Relaxed structures: Fm-3m ThO2(110) on I-42d CuGaS2(101)

4 cells of ThO2(110) on 3 of CuGaS2(101), with [1-11] along [1-3-1]; the film is strained by +4.9% and +0.7% in the plane and −2.4% along its normal. The learned potential PET-MAD placed the film on the substrate, for up to three pairs of terminations. DFT then relaxed up to 6 Å on each side of the interface, with the rest of the substrate held and the rest of the film rigid, and the same atoms of each slab alone.

The interface (30 Cu, 30 Ga, 80 O, 60 S and 40 Th atoms), relaxed in r2SCAN+rVV10:
240
Lattice="7.9583 5.8653 0 -7.9583 5.8653 0 0 0 56" pbc="T T F"
S -1.647 1.563 7.074
S -4.299 7.428 7.074
S 1.006 7.428 7.074
Cu -0.073 0.267 7.628
Cu -2.726 6.132 7.628
Cu 2.58 6.132 7.628
Cu -0.305 2.854 8.28
Cu -2.958 8.719 8.28
Cu 2.348 8.719 8.28
S -6.537 4.95 8.58
S -1.231 4.95 8.58
S 4.074 4.95 8.58
Ga -5.22 6.821 9.031
Ga 0.085 6.821 9.031
Ga 5.391 6.821 9.031
S 1.361 2.685 9.737
S -1.292 8.55 9.737
S 4.013 8.55 9.737
Ga -2.66 4.486 10.326
Ga 2.645 4.486 10.326
Ga -0.008 10.351 10.326
S -3.987 6.245 10.911
S 1.318 6.245 10.911
S 6.624 6.245 10.911
Cu 0.001 2.138 11.488
Cu -2.652 8.004 11.488
Cu 2.654 8.004 11.488
S -1.324 3.899 12.087
S 3.982 3.899 12.087
S 1.329 9.764 12.087
Cu -5.306 5.665 12.679
Cu 0 5.665 12.679
Cu 5.306 5.665 12.679
S 1.326 1.565 13.268
S -1.326 7.43 13.268
S 3.979 7.43 13.268
Ga -2.653 3.332 13.862
Ga 2.653 3.332 13.862
Ga 0 9.197 13.862
S -3.982 5.098 14.453
S 1.324 5.098 14.453
S 6.629 5.098 14.453
Ga 0 0.999 15.045
Ga -2.653 6.865 15.045
Ga 2.653 6.865 15.045
S -1.326 2.767 15.639
S -3.979 8.632 15.639
S 1.326 8.632 15.639
Cu -5.306 4.532 16.228
Cu 0 4.532 16.228
Cu 5.306 4.532 16.228
S -6.629 6.298 16.819
S -1.324 6.298 16.819
S 3.982 6.298 16.819
Cu -2.653 2.199 17.411
Cu 2.653 2.199 17.411
Cu 0 8.065 17.411
S -3.979 3.964 18
S 1.326 3.964 18
S -1.326 9.83 18
Ga -2.653 5.732 18.594
Ga 2.653 5.732 18.594
Ga 0 11.597 18.594
S -1.329 1.633 19.185
S -3.982 7.498 19.185
S 1.324 7.498 19.185
Ga 0 3.399 19.777
Ga -2.653 9.264 19.777
Ga 2.653 9.264 19.777
S -6.632 5.166 20.37
S -1.326 5.166 20.37
S 3.979 5.166 20.37
Cu -5.306 6.931 20.96
Cu 0 6.932 20.96
Cu 5.306 6.931 20.96
S 1.329 2.832 21.551
S -1.324 8.698 21.551
S 3.982 8.698 21.551
Cu -2.653 4.599 22.143
Cu 2.653 4.599 22.143
Cu 0 10.464 22.143
S -3.979 6.364 22.732
S 1.326 6.364 22.732
S 6.632 6.364 22.732
Ga 0 2.266 23.326
Ga -2.653 8.131 23.326
Ga 2.653 8.131 23.326
S -1.329 4.032 23.917
S 3.977 4.032 23.917
S 1.324 9.898 23.917
Ga -5.301 5.805 24.519
Ga 0.007 5.794 24.497
Ga 5.32 5.788 24.493
S 1.334 1.7 25.107
S 3.992 7.543 25.082
S -1.342 7.554 25.117
Cu 2.691 3.438 25.734
Cu -2.709 3.486 25.669
Cu 0.021 9.294 25.748
S 1.346 5.231 26.249
S 6.634 5.218 26.26
S -3.96 5.28 26.288
Cu 0.059 1.077 26.905
Cu 2.79 6.869 26.911
Cu -2.692 7.09 26.951
S 1.566 8.736 27.331
S -1.354 2.809 27.364
S 3.917 2.952 27.615
Ga -0.089 4.61 27.895
Ga -5.232 4.723 28.127
Ga 5.295 4.74 28.07
Ga -0.359 8.363 28.328
S -1.324 6.4 28.695
S -6.602 6.453 28.718
S 4.07 6.497 28.756
Ga -2.39 2.415 29.362
Ga 2.518 2.511 29.441
S -1.188 9.903 29.625
S -3.877 4.072 29.778
S 0.927 4.051 29.76
O -1.761 1.808 30.977
O -4.938 7.998 31.149
Th 0.249 0.291 31.661
O -1.55 4.935 31.847
Th -3.466 6.277 31.766
Th 0.377 6.287 31.836
Th 4.218 6.294 31.808
O 2.293 7.696 31.764
O -5.686 5.27 31.928
O -1.569 7.639 31.866
O 2.387 5.024 31.967
O 6.256 5.185 32.064
O 0.37 1.857 33.315
O 4.457 7.748 33.529
Th 2.346 9.262 33.495
Th -1.6 3.438 33.551
Th 2.4 3.397 33.555
O -3.585 4.776 33.609
O -3.682 7.7 33.622
Th -1.632 9.198 33.58
O 0.346 10.581 33.61
O 4.318 4.742 33.714
O 0.38 4.793 33.672
O 0.394 7.726 33.679
Th 0.372 0.399 35.523
O -1.56 1.898 35.496
O 2.299 1.896 35.505
O -1.627 4.818 35.516
O 2.363 4.827 35.546
O -5.606 4.85 35.525
Th -3.626 6.278 35.546
O -1.64 7.745 35.542
O 2.417 7.762 35.515
O 6.357 4.851 35.563
Th 0.393 6.293 35.565
Th 4.37 6.281 35.554
O 0.376 1.891 37.463
Th -1.614 3.348 37.462
Th 2.365 3.348 37.462
O -3.603 4.805 37.463
O 0.376 4.805 37.463
O 4.355 4.805 37.463
O -3.603 7.756 37.463
O 0.376 7.756 37.463
O 4.355 7.756 37.463
Th -1.614 9.213 37.462
Th 2.365 9.213 37.462
O 0.376 10.67 37.463
Th 0.376 0.415 39.392
O -1.614 1.872 39.393
O 2.365 1.872 39.393
O -5.593 4.824 39.393
O -1.614 4.824 39.393
O 2.365 4.824 39.393
O 6.345 4.824 39.393
Th -3.603 6.28 39.392
Th 0.376 6.28 39.392
Th 4.355 6.28 39.392
O -1.614 7.738 39.393
O 2.365 7.738 39.393
O 0.376 1.891 41.323
Th -1.614 3.348 41.322
Th 2.365 3.348 41.322
O -3.603 4.805 41.323
O 0.376 4.805 41.323
O 4.355 4.805 41.323
O -3.603 7.756 41.323
O 0.376 7.756 41.323
O 4.355 7.756 41.323
Th -1.614 9.213 41.322
Th 2.365 9.213 41.322
O 0.376 10.67 41.323
Th 0.376 0.415 43.252
O -1.614 1.872 43.253
O 2.365 1.872 43.253
O -5.593 4.824 43.253
O -1.614 4.824 43.253
O 2.365 4.824 43.253
O 6.345 4.824 43.253
Th -3.603 6.28 43.252
Th 0.376 6.28 43.252
Th 4.355 6.28 43.252
O -1.614 7.738 43.253
O 2.365 7.738 43.253
Th -1.61 3.346 45.135
Th 2.369 3.346 45.135
Th -1.61 9.212 45.135
Th 2.369 9.212 45.135
O 0.375 1.889 45.169
O -3.603 4.798 45.171
O 0.376 4.798 45.171
O 4.355 4.798 45.171
O -3.604 7.754 45.169
O 0.375 7.754 45.169
O 4.355 7.754 45.169
O 0.376 10.663 45.171
O -1.612 1.886 47.1
O 2.367 1.886 47.1
O -5.593 4.796 47.1
O -1.614 4.796 47.1
O 2.365 4.796 47.1
O 6.344 4.796 47.1
O -1.612 7.751 47.1
O 2.367 7.751 47.1
Th 0.377 0.411 47.263
Th -3.602 6.276 47.263
Th 0.377 6.276 47.263
Th 4.356 6.276 47.263
Th -1.604 3.341 48.838
Th 2.375 3.341 48.838
Th -1.604 9.206 48.838
Th 2.375 9.206 48.838
O 0.379 1.991 48.967
O -3.601 4.688 48.964
O 0.378 4.688 48.964
O 4.357 4.688 48.964
O -3.6 7.856 48.967
O 0.379 7.856 48.967
O 4.358 7.856 48.967
O 0.378 10.553 48.964

The strained slab of Fm-3m ThO2(110) alone (80 O and 40 Th atoms), relaxed in r2SCAN+rVV10:
120
Lattice="7.9583 5.8653 0 -7.9583 5.8653 0 0 0 30.24" pbc="T T F"
O -1.618 1.733 6.491
O -5.597 4.908 6.491
O -1.618 4.908 6.491
O 2.361 4.908 6.491
O 6.34 4.908 6.491
O -5.597 7.599 6.491
O -1.618 7.599 6.491
O 2.361 7.599 6.491
Th 0.373 0.388 6.609
Th -3.606 6.253 6.609
Th 0.373 6.253 6.609
Th 4.352 6.253 6.609
Th -1.618 3.321 8.241
Th 2.361 3.321 8.241
Th -1.618 9.186 8.241
Th 2.361 9.186 8.241
O 0.372 1.849 8.356
O -3.607 4.793 8.357
O 0.372 4.793 8.357
O 4.351 4.793 8.357
O -3.607 7.714 8.356
O 0.372 7.714 8.356
O 4.351 7.714 8.356
O 0.372 10.658 8.357
Th 0.371 0.389 10.335
O -1.618 1.845 10.29
O 2.361 1.845 10.29
O -5.597 4.797 10.29
O -1.618 4.797 10.29
O 2.361 4.797 10.29
O 6.34 4.797 10.29
Th -3.608 6.254 10.335
Th 0.371 6.254 10.335
Th 4.351 6.254 10.335
O -1.618 7.711 10.29
O 2.361 7.711 10.29
O 0.371 1.865 12.225
Th -1.618 3.322 12.224
Th 2.361 3.322 12.224
O -3.608 4.779 12.225
O 0.371 4.779 12.225
O 4.351 4.779 12.225
O -3.608 7.73 12.225
O 0.371 7.73 12.225
O 4.351 7.73 12.225
Th -1.618 9.187 12.224
Th 2.361 9.187 12.224
O 0.371 10.644 12.225
Th 0.371 0.389 14.154
O -1.618 1.846 14.155
O 2.361 1.846 14.155
O -5.597 4.798 14.155
O -1.618 4.798 14.155
O 2.361 4.798 14.155
O 6.34 4.798 14.155
Th -3.608 6.254 14.154
Th 0.371 6.254 14.154
Th 4.351 6.254 14.154
O -1.618 7.712 14.155
O 2.361 7.712 14.155
O 0.371 1.865 16.085
Th -1.618 3.322 16.084
Th 2.361 3.322 16.084
O -3.608 4.779 16.085
O 0.371 4.779 16.085
O 4.351 4.779 16.085
O -3.608 7.73 16.085
O 0.371 7.73 16.085
O 4.351 7.73 16.085
Th -1.618 9.187 16.084
Th 2.361 9.187 16.084
O 0.371 10.644 16.085
Th 0.371 0.389 18.014
O -1.618 1.846 18.015
O 2.361 1.846 18.015
O -5.597 4.798 18.014
O -1.618 4.798 18.014
O 2.361 4.798 18.014
O 6.34 4.798 18.014
Th -3.608 6.254 18.014
Th 0.371 6.254 18.014
Th 4.351 6.254 18.014
O -1.618 7.712 18.015
O 2.361 7.712 18.015
O 0.371 1.862 19.931
Th -1.615 3.32 19.897
Th 2.365 3.32 19.897
O -3.608 4.772 19.933
O 0.371 4.772 19.933
O 4.351 4.772 19.933
O -3.608 7.728 19.931
O 0.371 7.728 19.931
O 4.35 7.728 19.931
Th -1.615 9.185 19.897
Th 2.364 9.185 19.897
O 0.371 10.637 19.933
O -1.616 1.859 21.862
O 2.363 1.859 21.862
O -5.598 4.77 21.862
O -1.619 4.77 21.862
O 2.361 4.77 21.862
O 6.34 4.77 21.862
O -1.616 7.725 21.862
O 2.363 7.725 21.862
Th 0.373 0.385 22.025
Th -3.607 6.25 22.025
Th 0.373 6.25 22.025
Th 4.352 6.25 22.025
Th -1.608 3.315 23.6
Th 2.371 3.315 23.6
Th -1.608 9.18 23.6
Th 2.371 9.18 23.6
O 0.374 1.965 23.729
O -3.606 4.662 23.725
O 0.373 4.662 23.725
O 4.352 4.662 23.725
O -3.605 7.83 23.729
O 0.374 7.83 23.729
O 4.354 7.83 23.729
O 0.373 10.527 23.725

The interface (30 Cu, 30 Ga, 80 O, 60 S and 40 Th atoms), relaxed in r2SCAN+rVV10:
240
Lattice="7.9583 5.8653 0 -7.9583 5.8653 0 0 0 56" pbc="T T F"
S -6.631 5.031 7.011
S -1.326 5.031 7.011
S 3.98 5.031 7.011
S 1.266 2.735 7.998
S -1.387 8.601 7.998
S 3.919 8.601 7.998
Ga -5.686 6.636 8.136
Ga -0.381 6.636 8.136
Ga 4.925 6.636 8.136
Ga -2.661 4.394 8.69
Ga 2.645 4.394 8.69
Ga -0.008 10.259 8.69
S -3.904 6.236 9.419
S 1.401 6.236 9.419
S 6.707 6.236 9.419
Cu 0.099 2.175 9.879
Cu -2.554 8.04 9.879
Cu 2.752 8.04 9.879
S -1.339 3.873 10.52
S 3.967 3.873 10.52
S 1.314 9.738 10.52
Cu -5.339 5.646 11.101
Cu -0.033 5.646 11.101
Cu 5.272 5.646 11.101
S 1.327 1.569 11.713
S -1.326 7.435 11.713
S 3.98 7.435 11.713
Ga -2.653 3.332 12.302
Ga 2.653 3.332 12.302
Ga 0 9.197 12.302
S -3.982 5.098 12.894
S 1.324 5.098 12.894
S 6.629 5.098 12.894
Ga 0 0.999 13.485
Ga -2.653 6.865 13.485
Ga 2.653 6.865 13.485
S -1.326 2.767 14.079
S -3.979 8.632 14.079
S 1.326 8.632 14.079
Cu -5.306 4.532 14.668
Cu 0 4.532 14.668
Cu 5.306 4.532 14.668
S -6.629 6.298 15.26
S -1.324 6.298 15.26
S 3.982 6.298 15.26
Cu -2.653 2.199 15.851
Cu 2.653 2.199 15.851
Cu 0 8.065 15.851
S -3.979 3.964 16.441
S 1.326 3.964 16.441
S -1.326 9.83 16.441
Ga -2.653 5.732 17.034
Ga 2.653 5.732 17.034
Ga 0 11.597 17.034
S -1.329 1.633 17.626
S -3.982 7.498 17.626
S 1.324 7.498 17.626
Ga 0 3.399 18.217
Ga -2.653 9.264 18.217
Ga 2.653 9.264 18.217
S -6.632 5.166 18.811
S -1.326 5.166 18.811
S 3.979 5.166 18.811
Cu -5.306 6.931 19.4
Cu 0 6.932 19.4
Cu 5.306 6.931 19.4
S 1.329 2.832 19.992
S -1.324 8.698 19.992
S 3.982 8.698 19.992
Cu -2.653 4.599 20.583
Cu 2.653 4.599 20.583
Cu 0 10.464 20.583
S -3.979 6.364 21.172
S 1.326 6.364 21.172
S 6.632 6.364 21.172
Ga 0 2.266 21.766
Ga -2.653 8.131 21.766
Ga 2.653 8.131 21.766
S -1.329 4.032 22.358
S 3.977 4.032 22.358
S 1.324 9.898 22.358
Ga -5.306 5.798 22.949
Ga 0 5.798 22.949
Ga 5.306 5.799 22.949
S 1.326 1.701 23.543
S -1.326 7.566 23.543
S 3.979 7.566 23.543
Cu -2.653 3.466 24.132
Cu 2.653 3.466 24.132
Cu 0 9.331 24.132
S -3.958 5.245 24.72
S 1.339 5.235 24.723
S 6.641 5.209 24.724
Cu -0.014 1.119 25.297
Cu 2.625 7.025 25.319
Cu -2.59 6.98 25.386
S -1.285 2.928 25.849
S -3.972 8.745 25.866
S 1.283 8.779 25.921
Ga -5.294 4.632 26.475
Ga 5.34 4.594 26.512
Ga 0.036 4.656 26.517
S -6.646 6.391 27.046
S 4.085 6.43 26.969
S -1.186 6.49 27.147
Ga 2.671 2.291 27.643
Ga -2.597 2.356 27.626
Ga 0.13 8.265 27.859
S -3.945 4.089 28.23
S 1.339 4.064 28.323
Cu 2.441 5.985 28.338
Cu -2.952 6.078 28.347
Cu 7.599 5.989 28.425
S -1.458 9.896 28.466
S -1.422 1.808 29.421
S -4.232 7.494 29.465
S 1.609 7.718 29.456
Cu 4.817 3.571 29.948
Cu -0.054 3.419 30.043
Cu 3.153 9.046 30.315
O -3.971 4.322 31.612
O 4.174 4.37 31.566
O 0.083 4.433 31.659
O 0.165 1.355 31.85
Th 2.021 5.916 31.817
Th 6.076 5.882 31.818
O 4.024 7.123 31.838
O 0.064 10.392 31.809
Th -5.923 5.876 31.861
Th -1.931 5.873 31.873
O -0.01 7.093 31.954
O -3.878 7.006 32.133
O -1.899 1.506 33.636
Th -3.92 2.899 33.568
Th 0.094 2.902 33.589
O -1.935 4.447 33.6
O 2.098 4.45 33.585
O 2.055 7.372 33.643
Th -3.888 8.783 33.62
Th 0.059 8.815 33.567
O 2.035 1.518 33.716
O -5.861 4.441 33.651
O 6.003 4.441 33.659
O -1.894 7.396 33.73
O 0.058 1.457 35.593
O -3.89 4.396 35.584
O 0.081 4.399 35.557
O 4.04 4.396 35.592
Th -5.887 5.871 35.614
Th -1.911 5.885 35.616
Th 2.06 5.878 35.605
Th 6.044 5.872 35.607
O -3.902 7.324 35.599
O 0.094 7.313 35.606
O 4.052 7.314 35.567
O 0.074 10.273 35.574
O -1.913 1.486 37.52
Th -3.903 2.942 37.52
Th 0.076 2.942 37.52
O -5.893 4.4 37.52
O -1.913 4.4 37.52
O 2.066 4.4 37.52
O -5.892 7.351 37.52
O -1.913 7.351 37.52
O 2.066 7.351 37.52
Th -3.903 8.808 37.52
Th 0.076 8.808 37.52
O -1.914 10.265 37.52
Th -5.893 5.875 39.45
Th -1.913 5.875 39.45
Th 2.066 5.875 39.45
Th 6.045 5.875 39.45
O 0.076 1.467 39.45
O -3.903 4.418 39.45
O 0.076 4.418 39.45
O 4.055 4.418 39.45
O -3.903 7.332 39.45
O 0.076 7.332 39.45
O 4.055 7.332 39.45
O 0.076 10.284 39.45
O -1.913 1.486 41.38
Th -3.903 2.942 41.379
Th 0.076 2.942 41.379
O -5.893 4.4 41.38
O -1.913 4.4 41.38
O 2.066 4.4 41.38
O -5.892 7.351 41.38
O -1.913 7.351 41.38
O 2.066 7.351 41.38
Th -3.903 8.808 41.379
Th 0.076 8.808 41.379
O -1.914 10.265 41.38
O 0.076 1.467 43.31
O -3.903 4.418 43.31
O 0.076 4.418 43.31
O 4.055 4.418 43.31
Th -5.893 5.875 43.309
Th -1.913 5.875 43.309
Th 2.066 5.875 43.309
Th 6.045 5.875 43.309
O -3.903 7.332 43.31
O 0.076 7.332 43.31
O 4.055 7.332 43.31
O 0.076 10.284 43.31
O -1.914 1.483 45.227
Th -3.9 2.941 45.193
Th 0.08 2.941 45.193
O -5.893 4.392 45.228
O -1.913 4.392 45.228
O 2.066 4.392 45.228
O -5.893 7.348 45.227
O -1.914 7.348 45.227
O 2.065 7.348 45.227
Th -3.899 8.806 45.193
Th 0.08 8.806 45.193
O -1.914 10.258 45.228
O 0.078 1.48 47.157
O -3.904 4.391 47.157
O 0.076 4.391 47.157
O 4.055 4.391 47.157
O -3.901 7.346 47.157
O 0.078 7.346 47.157
O 4.057 7.346 47.157
O 0.076 10.256 47.157
Th -5.891 5.87 47.32
Th -1.912 5.87 47.32
Th 2.067 5.87 47.32
Th 6.046 5.87 47.32
Th -3.893 2.936 48.896
Th 0.086 2.936 48.896
Th -3.893 8.801 48.896
Th 0.086 8.801 48.896
O -1.91 1.585 49.024
O 2.069 1.585 49.024
O -1.912 4.283 49.021
O 2.068 4.283 49.021
O -1.91 7.451 49.024
O 2.069 7.451 49.024
O -1.911 10.148 49.021
O 2.068 10.148 49.021
